Relaxed structures: Sb(0001) on NaF(110) (rock salt structure)

The metal film is strained to fit the substrate, and the learned potential PET-MAD placed it. DFT then relaxed the substrate's upper half and the film's two nearest planes, with the rest of the film rigid.

The substrate's slab alone (42 F and 42 Na atoms), relaxed in r2SCAN+rVV10:
84
Lattice="0 4.5707 0 -22.6236 0 0 0 0 31.1833" pbc="T T F"
F -19.392 2.282 5.5
F -16.16 2.282 5.5
F -12.928 2.282 5.5
F -9.696 2.282 5.5
F -6.464 2.282 5.5
F -3.232 2.282 5.5
F 0 2.282 5.5
Na -19.391 4.567 5.534
Na -16.159 4.567 5.534
Na -12.927 4.567 5.534
Na -9.695 4.567 5.534
Na -6.463 4.567 5.534
Na -3.231 4.567 5.534
Na 0.001 4.567 5.534
Na -21.008 2.283 7.053
Na -17.776 2.283 7.053
Na -14.544 2.283 7.053
Na -11.312 2.283 7.053
Na -8.08 2.283 7.053
Na -4.848 2.283 7.053
Na -1.616 2.283 7.053
F -21.007 4.569 7.065
F -17.775 4.569 7.065
F -14.543 4.569 7.065
F -11.311 4.569 7.065
F -8.079 4.569 7.065
F -4.847 4.569 7.065
F -1.615 4.569 7.065
Na -19.392 0 8.72
Na -16.16 0 8.72
Na -12.928 0 8.72
Na -9.696 0 8.72
Na -6.464 0 8.72
Na -3.232 0 8.72
Na 0 0 8.72
F -19.392 2.285 8.72
F -16.16 2.285 8.72
F -12.928 2.285 8.72
F -9.696 2.285 8.72
F -6.464 2.285 8.72
F -3.232 2.285 8.72
F 0 2.285 8.72
F -17.776 0.001 10.322
F -11.309 0.002 10.342
F -1.62 0.001 10.339
Na -21.011 2.283 10.317
Na -17.776 2.287 10.312
Na -14.541 2.283 10.318
Na -11.308 2.287 10.331
Na -8.078 2.284 10.342
Na -4.85 2.285 10.341
Na -1.621 2.286 10.329
F -21.01 4.568 10.326
F -14.541 4.568 10.328
F -4.85 0 10.351
F -8.079 4.57 10.352
F -19.39 2.281 11.949
F -16.162 2.282 11.95
Na -22.62 0.002 11.992
Na -12.934 0.001 11.997
Na -6.464 0.001 12.037
F -12.93 2.286 11.968
F -9.699 2.282 11.998
F -6.465 2.287 12.006
F -3.23 2.281 11.994
F 0.001 2.288 11.965
Na -19.392 4.566 11.974
Na -16.163 4.567 11.976
Na -9.699 4.568 12.024
Na -3.229 4.567 12.02
F -20.992 0.029 13.52
F -14.565 0.033 13.526
Na -20.995 2.299 13.475
Na -17.776 2.259 13.466
Na -14.558 2.302 13.477
Na -11.333 2.269 13.512
Na -8.088 2.294 13.542
Na -4.84 2.28 13.539
Na -1.595 2.279 13.51
F -17.779 4.527 13.51
F -8.091 0.012 13.589
F -11.336 4.543 13.561
F -4.833 4.57 13.584
F -1.592 4.552 13.553

The strained film alone (36 Sb atoms), relaxed in r2SCAN+rVV10:
36
Lattice="0 4.5707 0 -22.6236 0 0 0 0 31.1833" pbc="T T F"
Sb -10.2 1.046 16.562
Sb -2.692 1.048 16.568
Sb -17.754 1.055 16.617
Sb -21.539 3.342 16.614
Sb -13.967 3.344 16.609
Sb -6.444 3.349 16.564
Sb -5.22 1.066 18.043
Sb -8.972 3.328 18.042
Sb -20.301 1.059 18.08
Sb -12.725 1.06 18.064
Sb -16.511 3.339 18.082
Sb -1.465 3.33 18.056
Sb -15.345 1.05 20.337
Sb -7.804 1.05 20.337
Sb -0.263 1.05 20.337
Sb -19.116 3.336 20.337
Sb -11.575 3.336 20.337
Sb -4.034 3.336 20.337
Sb -17.859 1.05 21.848
Sb -10.318 1.05 21.848
Sb -2.777 1.05 21.848
Sb -21.63 3.336 21.848
Sb -14.089 3.336 21.848
Sb -6.547 3.336 21.848
Sb -20.373 1.05 24.119
Sb -12.832 1.05 24.119
Sb -5.29 1.05 24.119
Sb -16.602 3.336 24.119
Sb -9.061 3.336 24.119
Sb -1.52 3.336 24.119
Sb -15.345 1.05 25.629
Sb -7.804 1.05 25.629
Sb -0.263 1.05 25.629
Sb -19.116 3.336 25.629
Sb -11.575 3.336 25.629
Sb -4.034 3.336 25.629

The substrate's slab alone (42 F and 42 Na atoms), relaxed in r2SCAN+rVV10:
84
Lattice="0 4.5707 0 -22.6236 0 0 0 0 31.1833" pbc="T T F"
F -19.392 2.282 5.5
F -16.16 2.282 5.5
F -12.928 2.282 5.5
F -9.696 2.282 5.5
F -6.464 2.282 5.5
F -3.232 2.282 5.5
F 0 2.282 5.5
Na -19.391 4.567 5.534
Na -16.159 4.567 5.534
Na -12.927 4.567 5.534
Na -9.695 4.567 5.534
Na -6.463 4.567 5.534
Na -3.231 4.567 5.534
Na 0.001 4.567 5.534
Na -21.008 2.283 7.053
Na -17.776 2.283 7.053
Na -14.544 2.283 7.053
Na -11.312 2.283 7.053
Na -8.08 2.283 7.053
Na -4.848 2.283 7.053
Na -1.616 2.283 7.053
F -21.007 4.569 7.065
F -17.775 4.569 7.065
F -14.543 4.569 7.065
F -11.311 4.569 7.065
F -8.079 4.569 7.065
F -4.847 4.569 7.065
F -1.615 4.569 7.065
Na -19.392 0 8.72
Na -16.16 0 8.72
Na -12.928 0 8.72
Na -9.696 0 8.72
Na -6.464 0 8.72
Na -3.232 0 8.72
Na 0 0 8.72
F -19.392 2.285 8.72
F -16.16 2.285 8.72
F -12.928 2.285 8.72
F -9.696 2.285 8.72
F -6.464 2.285 8.72
F -3.232 2.285 8.72
F 0 2.285 8.72
F -21.008 0 10.336
F -17.776 0 10.336
F -14.544 0 10.336
F -11.312 0 10.336
F -8.08 0 10.336
F -4.848 0 10.336
F -1.616 0 10.336
Na -21.008 2.285 10.336
Na -17.776 2.285 10.336
Na -14.544 2.285 10.336
Na -11.312 2.285 10.336
Na -8.08 2.285 10.336
Na -4.848 2.285 10.336
Na -1.616 2.285 10.336
Na -19.393 0.001 12.001
Na -16.161 0.001 12.001
Na -12.929 0.001 12.001
Na -9.697 0.001 12.001
Na -6.465 0.001 12.001
Na -3.233 0.001 12.001
Na -0.001 0.001 12.001
F -19.394 2.287 11.993
F -16.162 2.287 11.993
F -12.93 2.287 11.993
F -9.698 2.287 11.993
F -6.466 2.287 11.993
F -3.234 2.287 11.993
F -0.003 2.287 11.993
F -21.01 0.002 13.549
F -17.778 0.002 13.549
F -14.546 0.002 13.549
F -11.315 0.002 13.549
F -8.083 0.002 13.549
F -4.851 0.002 13.549
F -1.619 0.002 13.549
Na -21.014 2.284 13.523
Na -17.782 2.284 13.523
Na -14.55 2.284 13.523
Na -11.318 2.284 13.523
Na -8.086 2.284 13.523
Na -4.854 2.284 13.523
Na -1.622 2.284 13.523

The strained film alone (36 Sb atoms), relaxed in r2SCAN+rVV10:
36
Lattice="0 4.5707 0 -22.6236 0 0 0 0 31.1833" pbc="T T F"
Sb -17.697 1.053 15.678
Sb -10.156 1.053 15.678
Sb -2.615 1.053 15.678
Sb -21.468 3.338 15.678
Sb -13.926 3.338 15.678
Sb -6.385 3.338 15.678
Sb -20.236 1.053 17.142
Sb -12.694 1.053 17.142
Sb -5.153 1.053 17.142
Sb -16.465 3.339 17.142
Sb -8.924 3.339 17.142
Sb -1.383 3.339 17.142
Sb -15.286 1.05 19.378
Sb -7.745 1.05 19.378
Sb -0.203 1.05 19.378
Sb -19.056 3.335 19.378
Sb -11.515 3.335 19.378
Sb -3.974 3.335 19.378
Sb -17.799 1.05 20.888
Sb -10.258 1.05 20.888
Sb -2.717 1.05 20.888
Sb -21.57 3.335 20.888
Sb -14.029 3.335 20.888
Sb -6.488 3.335 20.888
Sb -20.313 1.05 23.159
Sb -12.772 1.05 23.159
Sb -5.231 1.05 23.159
Sb -16.543 3.335 23.159
Sb -9.002 3.335 23.159
Sb -1.46 3.335 23.159
Sb -15.286 1.05 24.669
Sb -7.745 1.05 24.669
Sb -0.203 1.05 24.669
Sb -19.056 3.335 24.669
Sb -11.515 3.335 24.669
Sb -3.974 3.335 24.669
